Relaxed point defects in WGe2 (I4/mmm)

Each is one defect in a periodic cell, named by the atoms that it adds and removes. Nearby atoms may have rearranged, and its site needn't be the most stable one. Unless it was free, the lattice is the bulk crystal's, which may come from another functional.

As in place of one Ge atom (AsGe31W16), relaxed in r2SCAN:
48
Lattice="6.6466 6.6466 0 -6.6466 6.6466 0 0 -6.6466 8.1793" pbc="T T T"
W 0 0 0.015
W 0 6.647 0.007
Ge -1.68 1.68 1.315
Ge 1.68 1.68 1.315
Ge -4.967 4.967 1.315
Ge -1.661 4.986 1.326
Ge 1.661 4.986 1.326
Ge 4.967 4.967 1.315
Ge -1.661 8.307 1.326
Ge 1.661 8.307 1.326
As 0 0 2.786
Ge -3.323 3.323 2.769
Ge 0 3.331 2.76
Ge 3.323 3.323 2.769
Ge -3.315 6.647 2.76
Ge 0 6.647 2.767
Ge 3.315 6.647 2.76
Ge 0 9.962 2.76
W -1.648 -1.648 4.079
W 1.648 -1.648 4.079
W -1.648 1.648 4.079
W 1.648 1.648 4.079
W -4.981 1.665 4.092
W 4.981 1.665 4.092
W -1.665 4.981 4.092
W 1.665 4.981 4.092
Ge 0 -3.322 5.415
Ge -3.322 0 5.415
Ge 3.322 0 5.415
Ge -3.323 3.323 5.42
Ge 0 3.322 5.415
Ge 3.323 3.323 5.42
Ge 0 6.647 5.417
Ge 0 0 5.464
Ge -1.666 -1.666 6.855
Ge 1.666 -1.666 6.855
Ge -4.99 1.657 6.85
Ge -1.666 1.666 6.855
Ge 1.666 1.666 6.855
Ge 4.99 1.657 6.85
Ge -1.657 4.99 6.85
Ge 1.657 4.99 6.85
W 0 -3.326 8.178
W -3.326 0 8.178
W 3.326 0 8.178
W -3.323 3.323 8.176
W 0 3.326 8.178
W 3.323 3.323 8.176
